Relaxed crystal structures

Ba2SrUO6 (Fm-3m), relaxed in HSE06:
{"group": "Fm-3m", "cell": {"a": 8.889}, "sites": [["Ba", "8c", 0.25, 0.25, 0.25], ["Sr", "4a", 0, 0, 0], ["U", "4b", 0.5, 0.5, 0.5], ["O", "24e", 0.2685, 0, 0]]}

Ba16Sr7CuU8O48 (P-1), relaxed in HSE06:
{"group": "P-1", "cell": {"a": 12.473, "b": 12.482, "c": 12.445, "alpha": 60.12, "beta": 59.85, "gamma": 59.35}, "sites": [["Cu", "1a", 0, 0, 0], ["Sr", "1b", 0, 0, 0.5], ["Sr", "1c", 0, 0.5, 0], ["Sr", "1d", 0.5, 0, 0], ["Sr", "1e", 0.5, 0.5, 0], ["Sr", "1f", 0.5, 0, 0.5], ["Sr", "1g", 0, 0.5, 0.5], ["Sr", "1h", 0.5, 0.5, 0.5], ["Ba", "2i", 0.1175, 0.1255, 0.1003], ["Ba", "2i", 0.3691, 0.8803, 0.863], ["Ba", "2i", 0.8857, 0.3559, 0.8695], ["Ba", "2i", 0.1144, 0.1298, 0.6207], ["Ba", "2i", 0.8822, 0.367, 0.3561], ["Ba", "2i", 0.3779, 0.8686, 0.3617], ["Ba", "2i", 0.622, 0.628, 0.1066], ["Ba", "2i", 0.6199, 0.6256, 0.6142], ["U", "2i", 0.7557, 0.2403, 0.2451], ["U", "2i", 0.2487, 0.7548, 0.2425], ["U", "2i", 0.2527, 0.2559, 0.7435], ["U", "2i", 0.2494, 0.25, 0.2512], ["O", "2i", 0.8872, 0.1429, 0.0911], ["O", "2i", 0.634, 0.3216, 0.3982], ["O", "2i", 0.903, 0.1381, 0.3232], ["O", "2i", 0.6065, 0.3465, 0.1686], ["O", "2i", 0.8288, 0.392, 0.1353], ["O", "2i", 0.6827, 0.0905, 0.3499], ["O", "2i", 0.1017, 0.8741, 0.1477], ["O", "2i", 0.3993, 0.6424, 0.3234], ["O", "2i", 0.1252, 0.8226, 0.401], ["O", "2i", 0.3778, 0.682, 0.0892], ["O", "2i", 0.3182, 0.9082, 0.1486], ["O", "2i", 0.1769, 0.6028, 0.3355], ["O", "2i", 0.1762, 0.1082, 0.8667], ["O", "2i", 0.3201, 0.412, 0.6172], ["O", "2i", 0.0979, 0.3732, 0.8561], ["O", "2i", 0.4095, 0.1413, 0.6294], ["O", "2i", 0.3697, 0.185, 0.856], ["O", "2i", 0.1393, 0.3217, 0.631], ["O", "2i", 0.0924, 0.3564, 0.3711], ["O", "2i", 0.4056, 0.142, 0.1315], ["O", "2i", 0.3713, 0.1866, 0.3543], ["O", "2i", 0.1288, 0.3127, 0.1462], ["O", "2i", 0.3121, 0.4124, 0.1219], ["O", "2i", 0.1846, 0.0897, 0.3822]]}

Ba2SrUO6 (P21/c), relaxed in HSE06:
{"group": "P2_1/n", "cell": {"a": 6.227, "b": 6.292, "c": 8.83, "beta": 89.75}, "sites": [["Sr", "2a", 0, 0, 0], ["U", "2d", 0, 0, 0.5], ["Ba", "4e", 0.0089, 0.4659, 0.249], ["O", "4e", 0.9111, 0.0323, 0.2747], ["O", "4e", 0.3129, 0.2356, 0.0533], ["O", "4e", 0.7639, 0.3104, 0.9575]]}

Ba16Sr7PtU8O48 (P-1), relaxed in HSE06:
{"group": "P-1", "cell": {"a": 12.623, "b": 10.704, "c": 12.346, "alpha": 73.16, "beta": 60.42, "gamma": 89.47}, "sites": [["Pt", "1a", 0, 0, 0], ["Sr", "1b", 0, 0, 0.5], ["Sr", "1d", 0.5, 0, 0], ["Sr", "1f", 0.5, 0, 0.5], ["Sr", "2i", 0.753, 0.5044, 0.4966], ["Sr", "2i", 0.2544, 0.498, -0.0029], ["Ba", "2i", 0.1691, 0.1184, 0.1119], ["Ba", "2i", 0.6686, 0.1233, 0.1272], ["Ba", "2i", 0.9192, 0.6226, 0.6322], ["Ba", "2i", 0.4121, 0.6216, 0.6315], ["Ba", "2i", 0.8032, 0.8801, 0.3486], ["Ba", "2i", 0.2901, 0.8788, 0.3754], ["Ba", "2i", 0.5553, 0.3782, 0.8681], ["Ba", "2i", 0.0515, 0.3655, 0.8788], ["U", "2i", 0.1219, 0.7516, 0.2423], ["U", "2i", 0.3906, 0.257, 0.7416], ["U", "2i", 0.878, 0.2421, 0.2454], ["U", "2i", 0.6295, 0.7531, 0.7464], ["O", "2i", 0.0282, 0.8793, 0.1484], ["O", "2i", 0.2115, 0.625, 0.3233], ["O", "2i", 0.2728, 0.8966, 0.1318], ["O", "2i", 0.974, 0.6038, 0.3454], ["O", "2i", 0.0555, 0.8232, 0.3964], ["O", "2i", 0.1872, 0.677, 0.0921], ["O", "2i", 0.2577, 0.1038, 0.852], ["O", "2i", 0.5315, 0.4135, 0.6273], ["O", "2i", 0.4996, 0.148, 0.8067], ["O", "2i", 0.2747, 0.3671, 0.6856], ["O", "2i", 0.3225, 0.3243, 0.9031], ["O", "2i", 0.4491, 0.186, 0.5839], ["O", "2i", 0.9611, 0.1448, 0.0918], ["O", "2i", 0.7958, 0.3224, 0.3982], ["O", "2i", 0.9101, 0.0921, 0.3626], ["O", "2i", 0.8439, 0.3948, 0.1305], ["O", "2i", 0.0495, 0.348, 0.1687], ["O", "2i", 0.7093, 0.133, 0.3178], ["O", "2i", 0.6739, 0.5965, 0.8511], ["O", "2i", 0.5851, 0.9072, 0.6415], ["O", "2i", 0.7909, 0.8746, 0.6867], ["O", "2i", 0.4644, 0.6303, 0.8142], ["O", "2i", 0.5301, 0.8169, 0.9081], ["O", "2i", 0.7299, 0.6911, 0.584]]}

Ba12Sr5PtU6O36 (P-1), relaxed in HSE06:
{"group": "P-1", "cell": {"a": 10.898, "b": 10.771, "c": 10.982, "alpha": 79.9, "beta": 68.16, "gamma": 58.65}, "sites": [["Pt", "1a", 0, 0, 0], ["Sr", "1f", 0.5, 0, 0.5], ["Sr", "2i", 0.6295, 0.6995, 0.0183], ["Sr", "2i", 0.1422, 0.6863, 0.5111], ["Ba", "2i", 0.3464, 0.01, 0.8659], ["Ba", "2i", 0.8913, 0.0081, 0.3419], ["Ba", "2i", 0.0565, 0.6592, 0.8799], ["Ba", "2i", 0.7221, 0.3219, 0.8731], ["Ba", "2i", 0.5684, 0.638, 0.3877], ["Ba", "2i", 0.2193, 0.3334, 0.3712], ["U", "2i", 0.274, -0.0079, 0.26], ["U", "2i", 0.4152, 0.6652, 0.7536], ["U", "2i", 0.0716, 0.3391, 0.7594], ["O", "2i", 0.3245, -0.1002, 0.0871], ["O", "2i", 0.2626, 0.0558, 0.4334], ["O", "2i", 0.4992, 0.8458, 0.2302], ["O", "2i", 0.0451, 0.1458, 0.2901], ["O", "2i", 0.3364, 0.1461, 0.1664], ["O", "2i", 0.1917, 0.8497, 0.3478], ["O", "2i", 0.191, 0.8308, 0.8799], ["O", "2i", 0.6269, 0.5232, 0.625], ["O", "2i", 0.5112, 0.6353, 0.889], ["O", "2i", 0.3221, 0.6843, 0.6155], ["O", "2i", 0.4616, 0.8293, 0.6663], ["O", "2i", 0.3689, 0.5016, 0.8311], ["O", "2i", 0.0313, 0.1503, 0.8636], ["O", "2i", 0.1168, 0.5081, 0.6745], ["O", "2i", 0.1589, 0.3243, 0.9013], ["O", "2i", -0.0198, 0.3544, 0.6202], ["O", "2i", 0.2783, 0.2032, 0.6422], ["O", "2i", 0.8648, 0.4788, 0.8735]]}

Ba12Sr5RhU6O36 (P-1), relaxed in HSE06:
{"group": "P-1", "cell": {"a": 10.775, "b": 10.764, "c": 10.79, "alpha": 80.37, "beta": 69.68, "gamma": 60.29}, "sites": [["Rh", "1a", 0, 0, 0], ["Sr", "1f", 0.5, 0, 0.5], ["Sr", "2i", 0.6637, 0.6671, 0.9992], ["Sr", "2i", 0.1654, 0.6683, 0.4973], ["Ba", "2i", 0.3599, 0.9933, 0.8842], ["Ba", "2i", 0.8925, 0.992, 0.3523], ["Ba", "2i", 0.0411, 0.6669, 0.8757], ["Ba", "2i", 0.7217, 0.3126, 0.8807], ["Ba", "2i", 0.5514, 0.6519, 0.3763], ["Ba", "2i", 0.2142, 0.325, 0.3778], ["U", "2i", 0.2561, 0.999, 0.2548], ["U", "2i", 0.4072, 0.6714, 0.7535], ["U", "2i", 0.0809, 0.3294, 0.758], ["O", "2i", 0.1114, 0.0603, 0.1466], ["O", "2i", 0.4051, 0.9291, 0.3599], ["O", "2i", 0.4147, 0.8504, 0.105], ["O", "2i", 0.0921, 0.1485, 0.4018], ["O", "2i", 0.3178, 0.1559, 0.168], ["O", "2i", 0.1877, 0.8463, 0.337], ["O", "2i", 0.2191, 0.8379, 0.8934], ["O", "2i", 0.5791, 0.5186, 0.6102], ["O", "2i", 0.539, 0.6116, 0.8729], ["O", "2i", 0.2725, 0.7271, 0.6377], ["O", "2i", 0.4793, 0.8178, 0.6643], ["O", "2i", 0.3393, 0.5226, 0.8399], ["O", "2i", 0.0239, 0.1638, 0.8646], ["O", "2i", 0.1423, 0.4841, 0.6575], ["O", "2i", 0.2261, 0.2747, 0.863], ["O", "2i", 0.9294, 0.3877, 0.6572], ["O", "2i", 0.2429, 0.1819, 0.614], ["O", "2i", 0.9187, 0.4786, 0.8983]]}

Ba12Sr5ZnU6O36 (P-1), no spin, relaxed in HSE06:
{"group": "P-1", "cell": {"a": 10.704, "b": 10.76, "c": 10.727, "alpha": 80.9, "beta": 70.57, "gamma": 60.57}, "sites": [["Zn", "1a", 0, 0, 0], ["Sr", "1f", 0.5, 0, 0.5], ["Sr", "2i", 0.6657, 0.6636, 1.0016], ["Sr", "2i", 0.1688, 0.6663, 0.4968], ["Ba", "2i", 0.365, 0.9946, 0.8796], ["Ba", "2i", 0.8904, 0.9917, 0.3559], ["Ba", "2i", 0.038, 0.6727, 0.8777], ["Ba", "2i", 0.7222, 0.3155, 0.8845], ["Ba", "2i", 0.5484, 0.6569, 0.3753], ["Ba", "2i", 0.2111, 0.3221, 0.3751], ["U", "2i", 0.2506, 0.997, 0.2474], ["U", "2i", 0.4103, 0.6712, 0.7511], ["U", "2i", 0.0819, 0.3315, 0.755], ["O", "2i", 0.1046, 0.0447, 0.1318], ["O", "2i", 0.3997, 0.9372, 0.3548], ["O", "2i", 0.415, 0.8509, 0.102], ["O", "2i", 0.0816, 0.1438, 0.3917], ["O", "2i", 0.3015, 0.1581, 0.1589], ["O", "2i", 0.1921, 0.8412, 0.332], ["O", "2i", 0.2263, 0.8336, 0.8882], ["O", "2i", 0.5786, 0.5192, 0.6091], ["O", "2i", 0.5427, 0.6087, 0.8731], ["O", "2i", 0.2778, 0.7318, 0.6299], ["O", "2i", 0.4859, 0.8174, 0.665], ["O", "2i", 0.3375, 0.524, 0.8366], ["O", "2i", 0.0256, 0.17, 0.8601], ["O", "2i", 0.141, 0.4866, 0.6576], ["O", "2i", 0.2341, 0.2727, 0.8557], ["O", "2i", 0.9281, 0.3921, 0.654], ["O", "2i", 0.2417, 0.183, 0.6081], ["O", "2i", 0.9206, 0.4787, 0.8991]]}

Ba16Sr7PtU8O48 (I4/m), relaxed in r2SCAN:
{"group": "I4/m", "cell": {"a": 12.275, "c": 18.265}, "sites": [["Pt", "2a", 0, 0, 0], ["Sr", "2b", 0, 0, 0.5], ["Sr", "4c", 0, 0.5, 0], ["Sr", "8f", 0.25, 0.25, 0.25], ["Ba", "16i", 0.2349, -0.001, 0.1258], ["Ba", "16i", 0.2547, -0.0024, 0.3759], ["U", "8h", 0.2437, 0.7598, 0], ["U", "4e", 0, 0, 0.2598], ["U", "4d", 0, 0.5, 0.25], ["O", "8h", 0.096, 0.8607, 0], ["O", "8h", 0.3919, 0.6738, 0], ["O", "8h", 0.3285, 0.901, 0], ["O", "8h", 0.1621, 0.6148, 0], ["O", "16i", 0.2392, 0.7613, 0.1147], ["O", "4e", 0, 0, 0.1496], ["O", "4e", 0, 0, 0.3718], ["O", "16i", 0.0809, 0.8495, 0.2591], ["O", "16i", 0.0769, 0.3495, 0.2498], ["O", "8g", 0, 0.5, 0.1341]]}

Ba16Sr7PtU8O48 (I4/mmm), relaxed in HSE06:
{"group": "I4/mmm", "cell": {"a": 12.465, "c": 18.083}, "sites": [["Pt", "2a", 0, 0, 0], ["Sr", "2b", 0, 0, 0.5], ["Sr", "4c", 0, 0.5, 0], ["Sr", "8f", 0.25, 0.25, 0.25], ["Ba", "16n", 0, 0.239, 0.1162], ["Ba", "16n", 0, 0.2518, 0.3675], ["U", "8h", 0.2403, 0.2403, 0], ["U", "4e", 0, 0, 0.2659], ["U", "4d", 0, 0.5, 0.25], ["O", "8h", 0.1158, 0.1158, 0], ["O", "8h", 0.3578, 0.3578, 0], ["O", "16l", 0.3502, 0.1224, 0], ["O", "16m", 0.2295, 0.2295, 0.1139], ["O", "4e", 0, 0, 0.1565], ["O", "4e", 0, 0, 0.3746], ["O", "16m", 0.1182, 0.1182, 0.2767], ["O", "16k", 0.1159, 0.6159, 0.25], ["O", "8g", 0, 0.5, 0.1338]]}

Ba2SrUO6 (I4/mmm), no spin, relaxed in HSE06:
{"group": "I4/mmm", "cell": {"a": 12.595, "c": 17.822}, "sites": [["Sr", "2a", 0, 0, 0], ["Sr", "2b", 0, 0, 0.5], ["Sr", "4c", 0, 0.5, 0], ["Sr", "8f", 0.25, 0.25, 0.25], ["Ba", "16n", 0, 0.2594, 0.1165], ["Ba", "16n", 0, 0.2434, 0.3677], ["U", "8h", 0.2483, 0.2483, 0], ["U", "4e", 0, 0, 0.2535], ["U", "4d", 0, 0.5, 0.25], ["O", "8h", 0.133, 0.133, 0], ["O", "8h", 0.3638, 0.3638, 0], ["O", "16l", 0.3572, 0.125, 0], ["O", "16m", 0.2451, 0.2451, 0.1152], ["O", "4e", 0, 0, 0.1385], ["O", "4e", 0, 0, 0.3682], ["O", "16m", 0.1157, 0.1157, 0.2636], ["O", "16k", 0.1156, 0.6156, 0.25], ["O", "8g", 0, 0.5, 0.1341]]}

Ba16Sr7PtU8O48 (I4/mmm), relaxed in PBEsol:
{"group": "I4/mmm", "cell": {"a": 12.406, "c": 17.991}, "sites": [["Pt", "2a", 0, 0, 0], ["Sr", "2b", 0, 0, 0.5], ["Sr", "4c", 0, 0.5, 0], ["Sr", "8f", 0.25, 0.25, 0.25], ["Ba", "16n", 0, 0.2404, 0.1163], ["Ba", "16n", 0, 0.2511, 0.368], ["U", "8h", 0.2397, 0.2397, 0], ["U", "4e", 0, 0, 0.2651], ["U", "4d", 0, 0.5, 0.25], ["O", "8h", 0.1153, 0.1153, 0], ["O", "8h", 0.3585, 0.3585, 0], ["O", "16l", 0.3504, 0.1201, 0], ["O", "16m", 0.2283, 0.2283, 0.1151], ["O", "4e", 0, 0, 0.1536], ["O", "4e", 0, 0, 0.3753], ["O", "16m", 0.1187, 0.1187, 0.2781], ["O", "16k", 0.117, 0.617, 0.25], ["O", "8g", 0, 0.5, 0.1331]]}

Ba16Sr7HgU8O48 (I4/mmm), relaxed in HSE06:
{"group": "I4/mmm", "cell": {"a": 12.586, "c": 17.742}, "sites": [["Hg", "2a", 0, 0, 0], ["Sr", "2b", 0, 0, 0.5], ["Sr", "4c", 0, 0.5, 0], ["Sr", "8f", 0.25, 0.25, 0.25], ["Ba", "16n", 0, 0.2393, 0.1247], ["Ba", "16n", 0, 0.2617, 0.3808], ["U", "8h", 0.2533, 0.2533, 0], ["U", "4e", 0, 0, 0.2423], ["U", "4d", 0, 0.5, 0.25], ["O", "8h", 0.1369, 0.1369, 0], ["O", "8h", 0.3676, 0.3676, 0], ["O", "16l", 0.3736, 0.1412, 0], ["O", "16m", 0.2575, 0.2575, 0.1154], ["O", "4e", 0, 0, 0.1226], ["O", "4e", 0, 0, 0.3583], ["O", "16m", 0.1147, 0.1147, 0.2315], ["O", "16k", 0.1157, 0.6157, 0.25], ["O", "8g", 0, 0.5, 0.1337]]}

Ba16Sr7HgU8O48 (I4/mmm), relaxed in r2SCAN:
{"group": "I4/mmm", "cell": {"a": 12.602, "c": 17.785}, "sites": [["Hg", "2a", 0, 0, 0], ["Sr", "2b", 0, 0, 0.5], ["Sr", "4c", 0, 0.5, 0], ["Sr", "8f", 0.25, 0.25, 0.25], ["Ba", "16n", 0, 0.2403, 0.1245], ["Ba", "16n", 0, 0.2591, 0.3793], ["U", "8h", 0.2522, 0.2522, 0], ["U", "4e", 0, 0, 0.2439], ["U", "4d", 0, 0.5, 0.25], ["O", "8h", 0.1346, 0.1346, 0], ["O", "8h", 0.3675, 0.3675, 0], ["O", "16l", 0.3723, 0.1393, 0], ["O", "16m", 0.2561, 0.2561, 0.116], ["O", "4e", 0, 0, 0.1249], ["O", "4e", 0, 0, 0.3609], ["O", "16m", 0.1156, 0.1156, 0.2345], ["O", "16k", 0.1163, 0.6163, 0.25], ["O", "8g", 0, 0.5, 0.1332]]}
